Relaxed crystal structures

Ta2S (I4/mmm), relaxed in vdW-DF3-opt2:
{"group": "I4/mmm", "cell": {"a": 3.312, "c": 20.301}, "sites": [["Ta", "4e", 0, 0, 0.2874], ["Ta", "4e", 0, 0, 0.1298], ["S", "4e", 0, 0, 0.4205]]}

Nb2Se (P4/nmm), relaxed in vdW-DF3-opt2:
{"group": "P4/nmm", "origin": 2, "cell": {"a": 3.383, "c": 9.855}, "sites": [["Nb", "2c", 0.25, 0.25, 0.076], ["Nb", "2c", 0.25, 0.25, 0.7557], ["Se", "2c", 0.25, 0.25, 0.3647]]}

Nb2S (P4/nmm), relaxed in vdW-DF3-opt2:
{"group": "P4/nmm", "origin": 2, "cell": {"a": 3.329, "c": 9.165}, "sites": [["Nb", "2c", 0.25, 0.25, 0.0833], ["Nb", "2c", 0.25, 0.25, 0.7273], ["S", "2c", 0.25, 0.25, 0.3749]]}
